Relaxed surfaces of GaInTeO6 (P321)

Miller indices refer to the conventional cell with roughly a = 8.6 Å, c = 4.6 Å. A slab's termination, or an adsorbate's site, needn't be the most stable one. Unless it was free, the lattice is the bulk crystal's, which may come from another functional.

A (03-32) slab (18 Ga, 18 In, 108 O and 18 Te atoms), relaxed in r2SCAN:
162
Lattice="8.6927 0 0 0 20.4824 0 0 0 23.5843" pbc="T T F"
O 5.76 18.763 6.746
O 5.776 12.052 7.03
Te 7.417 19.849 7.04
O 5.876 0.692 7.119
O 8.383 5.009 7.122
O 5.782 5.576 7.166
O 8.397 12.042 7.339
O 8.16 18.026 7.258
O 3.048 18.639 7.378
O 2.988 5.26 7.469
O 8.691 7.702 7.493
O 6.017 7.979 7.488
O 3.251 8.157 7.47
O 2.9 12.979 7.518
In 6.184 16.832 7.535
Ga 4.318 19.996 7.463
O 0.219 1.584 7.592
Ga 4.288 6.707 7.608
O 8.271 14.745 7.579
Te 7.337 6.478 7.737
In 5.939 10.04 7.728
Te 7.049 13.314 7.673
O 5.672 14.731 7.653
O 3.464 1.116 7.884
Ga 8.676 3.368 7.887
O 2.843 14.347 7.989
In 5.29 2.205 8.323
O 1.656 10.482 8.665
In 1.682 8.252 8.754
O 4.298 16.732 8.785
O 4.285 10.398 8.933
In 1.695 1.154 9.048
O 7.128 3.317 9.008
O 1.501 3.45 8.979
O 1.496 16.936 8.974
O 7.396 19.747 8.992
O 7.483 10.015 9.104
Ga 0.052 11.467 9.136
Te 2.99 11.819 9.166
In 1.057 14.847 9.182
Te 2.991 18.132 9.213
Ga 8.688 18.197 9.154
O 4.148 3.53 9.279
Te 2.748 4.865 9.268
Ga 4.302 14.896 9.286
O 7.258 16.833 9.253
O 1.511 19.445 9.399
O 4.444 19.444 9.351
O 4.159 6.191 9.529
O 7.245 12.871 9.484
O 1.383 6.176 9.573
O 7.244 6.155 9.602
O 4.424 13.022 9.639
O 1.392 12.789 9.705
O 5.799 1.672 10.461
O 0.019 8.239 10.592
O 5.848 8.415 10.616
O 5.756 15.082 10.631
O 8.596 1.593 10.672
O 2.899 8.43 10.677
O 2.923 15.099 10.676
In 5.945 19.982 10.736
O 2.961 1.492 10.857
Te 7.317 3.014 10.913
Ga 4.387 9.724 10.859
O 8.467 15.123 10.862
Ga 0.016 6.35 10.967
Te 7.382 9.536 11.025
O 3.097 11.183 10.976
Ga 4.258 2.976 11.123
In 5.586 6.295 11.067
O 8.67 10.955 11.054
Te 7.038 16.435 11.08
O 8.433 17.838 11.087
O 2.966 17.892 11.149
O 2.891 4.345 11.192
O 5.934 10.834 11.167
In 5.917 12.943 11.191
O 5.817 4.134 11.322
O 8.632 4.359 11.261
O 5.75 17.84 11.276
O 1.404 6.524 12.309
O 4.285 20.005 12.324
O 1.471 20.23 12.263
O 7.312 6.471 12.435
In 1.57 11.421 12.393
O 1.588 13.53 12.417
O 7.238 20.019 12.392
Ga 8.604 0.905 12.461
O 4.087 6.526 12.497
Te 2.692 7.928 12.504
O 4.323 13.409 12.531
In 1.24 18.069 12.517
O 7.444 13.181 12.608
Te 3.036 14.827 12.559
Ga 4.362 18.014 12.617
Te 2.971 0.867 12.671
O 7.307 2.389 12.727
O 4.121 9.241 12.723
Ga 0.04 14.639 12.726
In 1.599 4.382 12.848
O 4.249 2.289 12.912
O 7.269 9.265 12.908
O 7.245 15.933 12.908
O 1.41 9.282 12.953
O 1.502 15.948 12.968
O 4.365 16.125 12.992
O 1.453 2.21 13.123
O 0.078 11.342 13.945
O 5.738 11.575 13.879
O 2.897 18.209 13.982
O 5.729 18.188 14.011
O 2.899 11.493 14.1
O 8.505 18.173 14.056
O 0.098 4.92 14.233
O 5.857 4.919 14.186
O 8.494 0.352 14.305
O 2.912 7.53 14.331
Ga 8.648 9.468 14.298
Te 7.095 19.498 14.316
Ga 4.341 6.167 14.431
Te 7.337 6.232 14.371
In 5.403 9.517 14.403
Te 7.336 12.544 14.418
Ga 4.399 12.897 14.448
In 6.041 2.727 14.537
O 3.137 14.349 14.48
O 5.847 0.432 14.606
O 2.782 0.564 14.577
O 3.05 4.617 14.592
O 5.842 7.428 14.611
O 8.631 13.966 14.651
O 8.644 7.631 14.8
In 6.028 16.112 14.831
O 6.002 13.882 14.919
In 0.944 1.676 15.262
O 7.19 10.017 15.595
Ga 4.329 0.514 15.697
O 7.811 2.766 15.701
Te 2.991 17.886 15.848
O 1.326 9.632 15.931
Te 2.702 11.05 15.911
In 1.593 14.323 15.856
O 4.566 2.297 15.992
In 1.837 7.532 16.05
O 3.925 9.619 16.005
Ga 8.635 17.657 15.976
Ga 8.664 4.368 16.121
O 7.247 11.385 16.066
O 7.598 16.207 16.114
O 1.671 16.385 16.097
O 4.344 16.661 16.091
O 7.335 19.104 16.116
O 7.394 5.725 16.206
O 4.051 12.322 16.245
O 3.813 6.338 16.326
O 1.436 18.788 16.418
O 1.53 3.19 16.466
Te 3.071 4.514 16.545
O 4.037 19.354 16.463
O 1.43 12.312 16.554
O 1.414 5.601 16.839

A (10-10) slab (6 Ga, 6 In, 36 O and 6 Te atoms), relaxed in r2SCAN:
54
Lattice="4.6289 0 0 0 8.6927 0 0 0 28.9761" pbc="T T F"
O 0.99 7.402 7.053
O 1.554 1.566 7.4
O 1.521 4.256 7.397
In 0.2 5.87 8.04
Ga 1.906 8.559 8.083
Te 2.281 2.951 8.469
O 3.428 1.544 9.022
O 3.643 4.293 8.984
O 3.222 7.247 8.98
O 1.218 8.462 9.874
O 1.152 2.929 9.976
O 1.16 5.73 9.969
Ga 4.622 4.353 10.724
Te 2.332 7.067 10.686
In 4.598 1.237 10.759
O 3.519 5.778 11.481
O 3.488 2.989 11.55
O 3.368 8.447 11.583
O 1.315 7.269 12.327
O 1.298 1.498 12.446
O 1.115 4.34 12.354
Te 2.308 3.019 13.066
Ga 2.336 0.011 13.227
In 0.009 5.933 13.421
O 3.372 1.567 13.828
O 3.326 4.32 14.058
O 3.367 7.411 14.26
O 1.262 3.065 14.716
O 1.303 8.666 14.918
O 1.257 5.913 15.148
In 4.62 1.586 15.555
Ga 2.293 4.357 15.75
Te 2.321 7.365 15.911
O 3.331 5.844 16.53
O 3.314 2.922 16.649
O 3.514 8.687 16.623
O 1.261 4.101 17.393
O 1.141 7.335 17.426
O 1.11 1.431 17.495
In 0.031 5.583 18.217
Ga 0.007 0.007 18.252
Te 2.297 2.72 18.29
O 3.469 1.384 19.007
O 3.477 7.275 19
O 3.411 4.115 19.102
O 1.406 2.901 19.996
O 1.201 5.89 19.955
O 0.986 8.639 19.992
Te 2.348 7.297 20.507
In 4.429 1.524 20.936
Ga 2.723 4.212 20.893
O 3.075 5.913 21.576
O 3.108 8.602 21.579
O 3.639 3.056 21.923

A (0001) slab (9 Ga, 9 In, 54 O and 9 Te atoms), relaxed in r2SCAN with the first 36 atoms held:
81
Lattice="8.6927 0 0 -4.3463 7.5281 0 0 0 28.0915" pbc="T T F"
O 1.393 0.82 11.664
O 7.286 0.797 11.664
O 4.36 5.912 11.664
O 4.604 0.866 11.799
O 2.795 3.108 11.799
O 0.047 3.333 11.84
O 5.64 3.554 11.799
O -1.484 5.821 11.84
O 1.436 5.902 11.84
Ga 4.346 2.509 12.819
Te 6.005 0 12.853
Te 1.344 2.327 12.853
Ga 0 5.019 12.886
Te -3.003 5.201 12.853
O 5.783 1.626 13.866
O 2.863 1.707 13.866
O 1.294 3.974 13.906
O 4.394 4.195 13.866
O -1.552 4.42 13.906
O 0.258 6.662 13.906
O 0.013 1.616 14.042
O -2.953 6.708 14.042
O 2.94 6.731 14.042
Ga 0 0 15.167
In 3.132 0 15.167
In -1.566 2.713 15.167
In 2.78 4.815 15.167
O 1.393 0.82 16.293
O 7.286 0.797 16.293
O 4.36 5.912 16.293
O 4.604 0.866 16.428
O 2.795 3.108 16.428
O 5.64 3.554 16.428
O 0.047 3.333 16.469
O -1.484 5.821 16.469
O 1.436 5.902 16.469
O 4.977 0.936 6.975
O 2.669 2.75 6.975
O 5.393 3.842 6.975
O 0.062 3.242 7.225
O -1.57 5.854 7.225
O 1.508 5.961 7.225
Ga 4.346 2.509 7.813
Ga 0 5.019 7.906
Te 1.395 2.514 8.316
Te -2.867 5.064 8.316
Te 1.472 7.479 8.316
O 2.884 1.693 9.22
O 5.784 1.651 9.22
O 4.371 4.184 9.22
O 1.335 4.104 9.296
O -1.46 4.32 9.296
O 0.125 6.632 9.296
O 0.056 1.588 9.359
O -2.999 6.686 9.359
O 2.943 6.783 9.359
Ga 0 0 10.514
In 3.094 0.034 10.553
In 7.116 2.663 10.553
In 2.829 4.831 10.553
Te 5.989 0.014 17.472
Te 1.364 2.334 17.472
Ga 4.346 2.509 17.465
Ga 0 5.019 17.531
Te 5.686 5.179 17.472
O 5.727 1.63 18.516
O 2.895 1.754 18.516
O 4.418 4.144 18.516
O 1.326 4.024 18.603
O -1.525 4.367 18.603
O 0.198 6.665 18.603
O 0.212 1.572 18.671
O -3.091 6.558 18.671
O 2.879 6.926 18.671
In -1.374 2.513 19.593
In 2.857 5.082 19.593
In -1.483 7.461 19.593
Ga 0 0 21.022
O 1.788 0.199 21.231
O 7.627 1.449 21.231
O 3.624 5.88 21.231

A (30-32) slab (18 Ga, 18 In, 108 O and 18 Te atoms), relaxed in r2SCAN:
162
Lattice="8.6927 0 0 0 20.4824 0 0 0 25.4233" pbc="T T F"
O 2.413 20.238 7.243
O 2.561 6.762 7.276
O 1.885 12.584 7.568
O 4.913 8.084 7.835
O 4.804 1.289 7.904
O 8.674 7.769 7.891
O 1.01 15.579 8.088
O 8.158 1.239 8.182
O 1.176 4.676 8.226
O 1.709 2.109 8.278
Ga 4.157 6.504 8.381
O 3.55 15.179 8.37
Ga 4.093 20.211 8.445
Te 1.199 6.508 8.543
Te 1.167 0.192 8.575
O 4.565 4.639 8.636
In 3.967 9.606 8.646
O 4.496 11.574 8.576
Te 1.926 14.034 8.597
In 2.48 17.085 8.594
In 3.662 2.75 8.659
Ga 0.15 3.163 8.666
O 7.242 4.163 8.699
O 1.043 18.579 8.662
O 7.299 11.494 8.8
O 4.247 18.282 8.754
O 7.075 18.041 8.999
O 5.866 6.504 9.615
In 7.252 8.162 9.627
O 2.753 6.649 9.744
O 0.321 13.535 9.695
O 2.714 0.098 9.761
O 5.807 13.705 9.81
Te 5.8 11.771 9.911
O 5.54 20.104 9.863
O 0.004 6.572 10.046
In 7.033 1.085 10.132
Te 6.049 4.66 10.055
O 5.698 9.704 10.137
Ga 8.685 11.664 10.066
O 2.969 13.572 10.146
Ga 4.308 14.964 10.24
Te 5.66 18.214 10.205
Ga 8.574 18.326 10.169
O 0.082 20.286 10.154
O 5.633 2.755 10.346
O 0.095 9.638 10.32
O 5.681 16.251 10.317
In 7.492 14.922 10.374
O 0.064 2.694 10.496
O 2.885 9.438 10.478
O 2.861 16.291 10.612
O 0.214 16.416 10.644
O 2.86 2.83 10.668
O 7.215 11.911 11.286
O 4.618 4.788 11.408
O 1.38 11.5 11.373
O 4.549 11.627 11.403
O 7.268 4.875 11.541
O 7.111 18.389 11.499
O 1.371 4.915 11.628
O 1.385 18.377 11.58
O 4.312 18.451 11.589
Ga 4.405 9.701 11.714
In 3.107 6.241 11.834
Te 1.364 9.575 11.777
In 2.736 20.056 11.793
Ga 4.32 2.918 11.921
Te 1.358 3.016 11.859
Ga 8.669 6.294 11.915
O 7.266 7.632 12.004
O 4.569 7.777 12.046
Te 1.626 16.535 12.039
O 1.408 7.701 12.073
In 2.837 12.912 12.118
O 4.379 0.926 12.189
O 1.361 1.103 12.223
O 4.448 14.455 12.235
O 7.146 0.71 12.276
O 1.444 14.628 12.359
O 7.226 14.491 12.465
O 2.879 9.873 12.959
O 2.8 3.171 13.148
O 5.791 9.736 13.064
O 5.707 2.779 13.2
O 0.032 2.955 13.234
O 0.102 9.909 13.188
In 7.184 11.452 13.305
Te 5.972 7.829 13.384
O 0.223 16.587 13.377
O 2.92 16.731 13.419
O 5.754 16.663 13.35
Ga 8.667 0.964 13.502
Ga 4.323 18.069 13.508
Te 5.704 0.865 13.564
In 7.083 4.308 13.63
Te 5.711 14.789 13.646
In 7.453 18.123 13.589
Ga 0.059 14.663 13.71
O 8.658 5.913 13.834
O 5.731 5.986 13.844
O 5.717 19.449 13.795
O 2.765 5.975 13.925
O 2.922 19.489 13.882
O 0.203 12.737 14.02
O 0.271 19.576 14.015
O 2.868 12.453 14.137
O 5.726 12.864 14.051
O 7.207 1.052 14.756
O 4.561 7.948 14.779
O 7.207 8.073 14.812
O 4.411 1.188 14.927
O 7.231 14.926 14.946
In 3.145 9.442 15.049
O 1.286 1.126 15.077
O 1.334 8.113 15.106
O 4.441 14.726 15.104
Te 1.314 6.15 15.218
Ga 8.654 9.4 15.183
In 2.687 2.797 15.291
O 4.429 4.077 15.27
Ga 4.228 6.038 15.254
O 7.316 10.792 15.277
O 1.351 14.66 15.287
Ga 4.339 12.7 15.357
O 4.35 17.791 15.378
Te 1.702 19.704 15.368
Te 1.454 12.593 15.512
O 1.194 4.26 15.56
O 1.461 10.659 15.613
O 7.061 3.783 15.662
O 4.668 10.829 15.728
O 7.099 17.715 15.68
In 2.906 16.202 15.797
O 1.52 17.86 15.808
O 2.729 6.323 16.424
O 2.952 12.87 16.623
O 8.593 6.082 16.669
O 2.896 20.201 16.724
Ga 4.496 0.719 16.757
In 8.008 1.132 16.764
Te 5.513 3.69 16.848
O 5.39 5.785 16.761
In 6.827 7.279 16.829
Te 6.272 10.329 16.826
O 0.15 12.789 16.848
In 8.313 14.758 16.777
O 0.219 19.725 16.787
Te 5.546 17.856 16.88
Ga 8.439 4.153 16.978
Ga 8.503 17.859 17.043
O 6.055 1.772 17.146
O 7.896 9.184 17.053
O 3.812 2.643 17.241
O 5.522 19.688 17.197
O 5.356 8.785 17.335
O 0.458 2.593 17.519
O 4.328 16.595 17.533
O 0.566 16.28 17.588
O 6.231 11.78 17.855
O 6.907 17.602 18.147
O 6.76 4.126 18.18

A (11-20) slab (9 Ga, 9 In, 54 O and 9 Te atoms), relaxed in r2SCAN with the first 27 atoms held:
81
Lattice="4.6289 0 0 0 15.0561 0 0 0 26.1651" pbc="T T F"
Ga 2.348 2.509 11.516
O 3.503 5.912 11.53
Ga 0 7.528 11.516
O 1.125 9.144 11.53
Ga 2.281 12.547 11.516
O 1.301 4.195 11.564
O 3.328 10.861 11.564
O 3.368 0.866 11.774
O 1.261 14.19 11.774
O 3.368 3.554 12.81
O 1.261 11.502 12.81
Te 2.314 5.201 12.86
O 1.125 6.708 12.909
O 3.503 8.348 12.909
Te 2.314 9.855 12.86
O 1.301 1.626 12.953
O 3.328 13.431 12.953
Te 2.314 0 13.175
In 0 2.713 14.296
O 1.261 4.42 14.311
O 3.368 10.636 14.311
In 0 12.343 14.296
O 3.328 5.821 14.379
O 1.301 9.235 14.379
O 3.503 0.797 14.456
O 1.125 14.259 14.456
In 0 7.528 14.649
O 1.2 1.366 7.095
O 3.068 3.348 7.105
O 1.561 11.708 7.105
O 3.429 13.69 7.095
O 1.385 6.555 7.313
O 3.244 8.502 7.313
Ga 0 0 7.419
Ga 2.236 4.957 7.482
Ga 2.393 10.099 7.482
Te 2.201 2.288 8.455
O 1.043 3.874 8.471
O 3.586 11.182 8.471
Te 2.428 12.768 8.455
O 3.509 0.897 8.617
O 3.394 5.9 8.647
O 1.234 9.156 8.647
O 1.12 14.159 8.617
Te 2.314 7.528 8.73
O 3.248 3.145 9.921
O 1.381 11.911 9.921
O 1.267 1.669 10.04
In 4.594 4.805 10.011
In 0.035 10.251 10.011
O 3.362 13.387 10.04
O 1.136 6.732 10.068
O 3.493 8.324 10.068
In 0 0 10.361
Ga 0 0 15.805
Ga 2.306 5.004 15.833
Ga 2.323 10.052 15.833
O 1.135 1.634 15.935
O 3.328 3.336 15.932
O 1.301 11.72 15.932
O 3.494 13.422 15.935
O 1.267 6.639 16.127
O 3.362 8.417 16.127
O 3.498 0.857 17.204
O 1.291 3.983 17.153
O 3.385 5.969 17.209
O 1.244 9.087 17.209
O 3.338 11.073 17.153
O 1.131 14.199 17.204
Te 2.33 2.357 17.333
Te 2.299 12.699 17.333
Te 2.314 7.528 17.553
In 0.017 4.919 18.412
In 4.612 10.137 18.412
In 0 0 18.72
O 3.398 3.247 18.697
O 1.231 11.809 18.697
O 1.373 1.56 18.821
O 3.256 13.497 18.821
O 1.275 6.598 18.867
O 3.354 8.459 18.867

A (11-21) slab (12 Ga, 12 In, 72 O and 12 Te atoms), relaxed in r2SCAN with the first 43 atoms held:
108
Lattice="9.8483 0 0 -1.6606 9.7073 0 0 0 26.8689" pbc="T T F"
O 2.716 1.949 11.199
O -0.841 5.167 11.22
In 7.116 4.229 11.44
In 2.969 7.728 11.44
O 5.005 8.455 11.351
In 0.793 0.94 11.697
O 1.171 6.558 11.725
O 5.052 3.483 11.821
O 8.737 0.026 11.907
Te 4.45 1.666 11.977
Te 0.892 4.667 11.977
Te 6.625 7.855 12.207
O 6.11 6.008 12.327
O 2.25 9.523 12.314
O 0.219 2.908 12.391
Ga 4.351 5.159 12.582
O 6.225 1.217 12.662
O 8.442 7.488 12.738
O 2.581 4.331 12.827
O 3.639 6.821 13.362
O 7.49 3.711 13.507
O 1.399 0.315 13.633
O 3.781 1.835 13.778
O 0.15 4.998 13.756
O 6.01 8.361 13.955
Ga 1.587 9.666 14.143
Ga 9.291 3.232 14.189
O 4.892 4.529 14.368
O 1.335 7.747 14.388
O 8.841 1.327 14.52
In 6.805 0.6 14.609
In -0.556 6.809 14.609
In 2.969 3.52 14.865
O 3.347 9.137 14.894
O 7.228 6.062 14.99
O 1.065 2.606 15.075
Te 6.625 4.245 15.146
Te 3.067 7.246 15.146
Te 0.613 0.727 15.375
O 6.086 2.396 15.482
O 8.286 8.588 15.495
O 2.395 5.487 15.56
Ga 6.527 7.739 15.75
O 1.493 8.168 7.206
O 5.299 4.764 7.262
O 3.942 9.569 7.336
O 7.815 6.207 7.381
O 1.55 3.435 7.684
Ga 7.092 4.613 7.831
O 6.93 2.534 7.883
Ga 3.303 7.968 7.95
O -1.111 9.107 7.974
O 2.907 5.992 8.11
In 4.968 1.533 8.284
In 0.877 5.22 8.354
In 7.101 7.849 8.422
O 2.85 0.951 8.546
O 8.854 3.926 8.462
O 5.032 7.194 8.557
Te 0.582 8.81 8.718
Te 8.511 2.114 8.931
Te 4.506 5.287 8.913
O 7.926 0.312 9.141
O 3.979 3.381 9.063
O 0.044 6.92 9.148
Ga 2.173 2.638 9.261
O 0.38 1.768 9.644
O 6.298 4.871 9.596
O 2.362 8.408 9.567
O 1.493 4.252 10.247
O 5.345 1.129 10.351
O 7.416 7.435 10.485
O 7.781 2.398 10.635
O -0.066 8.973 10.58
O 3.893 5.8 10.709
Ga 7.094 0.592 11.025
Ga -0.57 7.114 10.976
O 2.424 0.324 15.915
O 8.386 3.796 15.891
O 4.761 6.926 15.998
O 5.807 9.392 16.478
O -0.158 6.316 16.626
O 3.572 2.814 16.811
O 5.939 4.438 16.973
O 2.358 7.583 16.96
O -0.031 1.216 17.068
Ga 5.452 2.557 17.423
Ga 1.688 5.819 17.459
O 1.216 3.957 17.559
O 7.062 7.158 17.601
In 1.568 9.341 17.745
O 5.16 0.567 17.816
In 8.979 3.3 17.942
In 5.093 6.157 17.981
O 7.16 1.964 18.138
Te -0.985 6.759 18.248
Te 6.97 0.019 18.253
O 3.273 5.218 18.398
Te 2.796 3.189 18.537
O -0.547 8.65 18.48
O 2.334 1.212 18.771
O 8.189 5.134 18.849
O 4.635 8.075 18.826
Ga 0.353 0.715 18.854
O 0.726 6.48 18.996
O 4.598 2.992 19.124
O 6.833 9.584 19.29
O 0.05 2.373 19.549

A (20-21) slab (12 Ga, 12 In, 72 O and 12 Te atoms), relaxed in r2SCAN with the first 42 atoms held:
108
Lattice="8.6927 0 0 4.3463 11.9323 0 0 0 25.8244" pbc="T T F"
O 5.64 3.962 10.897
O 8.706 7.036 10.899
In 7.126 5.471 11.04
O 5.783 7.167 11.017
O 2.863 7.115 11.081
Ga 8.693 2.195 11.347
Te 5.69 2.106 11.51
O 4.604 9.25 11.732
O 7.286 9.398 11.763
O 10.086 9.384 11.781
O 2.94 0.218 11.947
O 5.739 0.232 11.929
Ga 8.693 10.774 11.855
In 11.825 10.774 11.855
O 0.258 0.367 11.979
Te 10.036 7.51 12.201
Ga 4.346 7.421 12.363
O 7.209 2.501 12.63
O 1.436 2.449 12.693
In 2.78 4.145 12.671
O 4.36 2.58 12.812
O 9.987 5.654 12.814
O 4.394 5.546 13.011
O 7.141 5.372 13.16
Te 1.659 0.638 13.315
O 11.487 7.835 13.471
O 8.74 7.662 13.62
O 5.64 7.554 13.817
O 8.706 10.628 13.819
O 5.783 10.758 13.938
In 7.126 9.063 13.96
O 11.555 10.707 14.001
Ga 8.693 5.786 14.268
Te 5.69 5.697 14.43
O 8.95 0.909 14.652
O 5.739 1.043 14.702
O 2.94 1.058 14.684
Ga 4.346 2.433 14.776
In 7.479 2.433 14.776
O 5.739 3.824 14.85
O 2.94 3.809 14.868
O 8.95 3.958 14.899
O 8.363 10.596 7.206
O 11.442 10.151 7.285
O 7.497 11.525 7.449
Te 6.093 5.299 7.577
O 0.341 0.318 7.802
O 8.677 3.518 7.933
O 5.813 0.542 7.971
O 2.84 3.492 8.137
O 5.819 3.532 8.083
In 7.579 1.698 8.206
Ga 4.272 10.605 8.418
Te 10.089 10.674 8.508
O 4.528 5.719 8.554
O 10.054 5.912 8.691
O 10.01 8.586 8.717
O 7.318 5.885 8.868
In 3.05 7.277 8.994
O 7.249 8.562 9.023
O 4.593 8.714 8.951
Ga 8.662 7.35 9.066
Te 10.031 3.936 9.187
Ga 4.265 3.731 9.399
In 2.745 0.518 9.676
O 5.789 10.758 9.729
O 11.544 10.793 9.758
O 1.29 2.055 9.869
O 8.736 10.963 9.872
O 4.357 1.938 10.103
O 7.156 1.787 10.267
Te 6.016 8.976 10.373
O 2.785 4.33 10.519
O 8.763 4.097 10.672
Te 10.039 11.105 15.171
Ga 4.33 11.043 15.33
O 7.204 6.09 15.528
In 11.459 7.725 15.549
O 10.101 6.066 15.585
O 4.378 6.171 15.684
O 10.04 9.272 15.908
O 4.383 9.218 16.048
O 7.134 8.981 16.112
Te 1.703 4.299 16.269
O 8.696 11.281 16.521
O 11.468 11.4 16.451
O 4.291 2.234 16.736
In 2.778 0.735 16.763
O 5.615 11.275 16.798
O 7.031 2.508 16.895
O 1.381 2.458 17.081
Te 5.778 9.368 17.448
Ga 8.659 9.455 17.495
O 2.989 4.684 17.563
O 8.937 4.654 17.578
Ga 4.275 6.123 17.586
In 7.52 6.29 17.602
O 3.003 7.491 17.64
O 5.737 7.424 17.893
Ga 8.511 2.9 18.025
O 5.736 4.835 17.974
O 8.911 7.669 17.993
In 11.463 9.605 18.032
Te 5.635 2.896 18.207
O 7.165 9.88 18.547
O 4.587 9.767 18.825
O 9.771 10.197 18.806
O 7.302 2.84 19.348

A (10-11) slab (9 Ga, 9 In, 54 O and 9 Te atoms), relaxed in r2SCAN with the first 34 atoms held:
81
Lattice="8.6927 0 0 4.3463 8.8373 0 0 0 26.1496" pbc="T T F"
O 8.706 1.637 10.916
O 2.863 1.652 11.113
O 5.783 1.722 11.07
Te 6.005 3.637 11.082
O 2.863 5.622 11.05
O 5.783 5.552 11.093
O 8.706 5.637 11.248
In 7.126 7.16 11.632
Te 1.344 1.654 12.301
O 5.64 8.537 12.266
Ga 4.346 1.517 12.425
O 4.604 3.451 12.433
O 8.74 8.37 12.416
O 7.286 3.581 12.512
O 10.086 3.561 12.524
O 11.487 8.157 12.5
In 3.132 4.849 13.053
Ga 8.693 4.849 13.053
O 2.795 1.542 13.607
O 7.286 6.117 13.595
O 10.086 6.137 13.583
O 8.74 1.328 13.691
O 4.604 6.248 13.674
Ga 4.346 8.182 13.682
O 5.64 1.161 13.841
Te 10.036 8.044 13.806
In 7.126 2.538 14.474
O 8.706 4.062 14.859
O 5.783 4.146 15.013
Te 6.005 6.062 15.025
O 5.783 7.977 15.036
O 11.555 8.047 14.994
O 2.863 4.076 15.056
O 8.706 8.061 15.191
O 7.149 7.968 7.146
O 8.178 3.302 7.216
In 7.174 4.873 7.855
O 5.563 6.115 8.167
O 4.504 1.077 8.326
O 1.391 1.152 8.4
O 8.77 6.124 8.412
Te 5.836 8.085 8.443
O 11.474 5.697 8.531
O 7.424 0.932 8.616
Ga 8.752 8.128 8.56
Ga 8.526 2.405 8.842
In 3.138 2.369 9.144
O 10.04 3.667 9.452
O 7.271 3.719 9.696
O 4.622 3.808 9.67
Ga 4.287 5.713 9.665
O 4.487 7.705 9.717
O 7.19 8.002 9.736
Te 10.071 5.62 9.79
O 10.035 7.611 9.866
In 7.164 0.158 10.517
In 2.787 0.784 15.527
O 4.455 1.955 16.325
O 1.288 2.089 16.343
Te 10.059 4.082 16.312
O 7.164 1.666 16.428
Ga 4.285 3.933 16.433
O 4.61 5.884 16.392
O 7.273 6.034 16.426
O 10.084 6.015 16.627
Ga 8.718 7.295 17.009
In 11.91 7.319 16.96
O 7.371 8.694 17.417
O 2.768 3.998 17.568
Ga 8.664 1.722 17.659
O 8.712 3.748 17.709
O 10.202 8.417 17.652
Te 5.779 1.588 17.759
O 5.568 3.565 17.89
O 4.704 8.656 17.881
In 7.037 4.948 18.289
O 8.01 6.761 18.817
Te 6.339 7.93 18.838
O 7.268 1.731 18.964
O 5.454 6.301 18.995
O 2.088 0.216 20.204

A (21-31) slab (15 Ga, 15 In, 90 O and 15 Te atoms), relaxed in r2SCAN with the first 49 atoms held:
135
Lattice="9.8483 0 0 0.5151 12.6888 0 0 0 27.3508" pbc="T T F"
O 9.846 3.91 11.445
O 6.932 12.416 11.359
O 3.24 8.017 11.543
In 8.981 5.958 11.592
O 5.171 3.424 12.018
O 8.262 7.915 11.989
O 0.729 9.359 11.977
O 3.986 0.604 12.092
O 7.183 4.897 12.16
O 1.993 11.985 12.173
Te 2.789 6.273 12.303
In 3.28 2.571 12.466
O 8.728 0.303 12.802
Te 6.904 3.129 12.876
O 2.274 4.515 12.88
O 4.606 6.05 12.909
O 8.133 10.236 12.903
O 1.216 1.943 13.021
Ga 3.794 11.691 12.953
O 5.75 8.727 13.142
Ga 0.515 3.756 13.339
In 7.32 12.139 13.536
Te 0.613 0.223 13.626
O 6.231 1.529 13.717
O 9.651 5.561 13.679
Ga 7.599 8.51 13.726
O 3.344 9.929 13.748
O 8.593 3.016 13.783
O 2.174 7.199 13.869
In 1.308 9.247 14.016
O 5.416 11.306 13.967
O 7.347 6.713 14.442
O 0.589 11.204 14.413
O 2.904 12.648 14.401
O 6.162 3.893 14.516
O 3.654 2.585 14.597
O 9.359 8.186 14.584
Te 4.965 9.562 14.727
In 5.456 5.86 14.89
O 1.056 3.592 15.226
O 9.793 0.836 15.327
Te 9.079 6.418 15.3
O 4.449 7.804 15.304
O 6.782 9.339 15.333
Ga 5.455 2.291 15.377
O 3.391 5.232 15.445
O 7.926 12.016 15.566
Ga 2.691 7.045 15.763
In 8.981 2.739 15.96
O 9.821 6.638 7.137
O 1.244 9.333 7.094
O 7.422 5.236 7.377
O 8.037 10.203 7.462
In 9.186 8.515 7.616
O 4.806 6.359 7.876
O 3.69 3.494 7.991
Te 2.916 9.136 7.963
O 7.067 7.951 8.064
Ga 9.204 5.256 8.176
O 1.387 2.099 8.316
Ga 6.589 9.94 8.537
In 3.13 5.375 8.691
Te 6.497 6.256 8.685
O 8.829 3.398 8.855
O 2.413 7.537 8.869
O 4.828 9.271 8.935
O 5.971 11.747 8.857
O 7.595 0.813 9.043
Ga 3.194 2.022 8.963
O 1.068 4.741 8.993
In 6.805 2.694 9.29
O 2.984 0.103 9.482
O 5.941 4.541 9.551
O 8.283 6.076 9.618
O 2.257 10.012 9.562
O 4.94 1.617 9.694
Te 0.596 3 9.815
O 9.664 8.663 9.759
In 1.647 11.983 10.117
O 0.073 1.182 10.379
O 5.893 6.899 10.443
O 7.112 9.688 10.376
Te 5.253 12.515 10.416
O 2.378 2.775 10.55
Ga 1.602 8.357 10.525
O 9.422 11.331 10.5
Ga 8.14 0.451 10.831
O 3.558 5.411 10.751
In 5.161 8.832 11.07
Te 8.818 9.613 11.203
O 7.504 2.287 11.305
Ga 5.423 5.227 11.32
O 1.163 6.634 11.331
O 4.539 10.929 11.278
O 1.957 8.856 16.031
Te 2.8 3.543 16.053
O 5.037 0.522 16.165
O 8.429 4.871 16.224
O 0.913 6.356 16.225
O 4.303 10.464 16.241
Ga 9.775 11.857 16.23
O 7.049 1.964 16.461
In 3.482 12.622 16.472
O 4.608 3.319 16.779
O 8.318 7.244 16.972
O 2.358 1.923 17.082
O 5.75 5.935 17.064
O 9.502 10.029 17.096
O 1.654 11.459 17.058
Te 6.669 0.131 17.191
In 7.567 9.178 17.283
O 3.232 7.073 17.582
O 2.248 4.343 17.739
Te 1.466 9.629 17.658
O 6.631 11.014 17.814
O 8.957 12.651 17.761
Ga 7.632 5.697 17.945
O 9.645 2.652 17.956
Ga 4.721 10.454 18.097
O 5.52 8.726 18.195
In 1.403 6.21 18.388
O 4.117 12.146 18.429
Te 4.965 6.894 18.526
In 5.512 2.876 18.647
O 7.234 3.977 18.657
O 0.783 8.219 18.678
O 2.991 9.744 18.71
O 6.058 0.882 18.786
Ga 2.301 2.794 18.872
O 9.395 5.335 18.987
O 6.693 6.693 19.274
Te 9.124 3.469 19.534
O 3.855 2.678 19.736
O 3.954 6.21 19.862
O 1.098 3.292 20.136
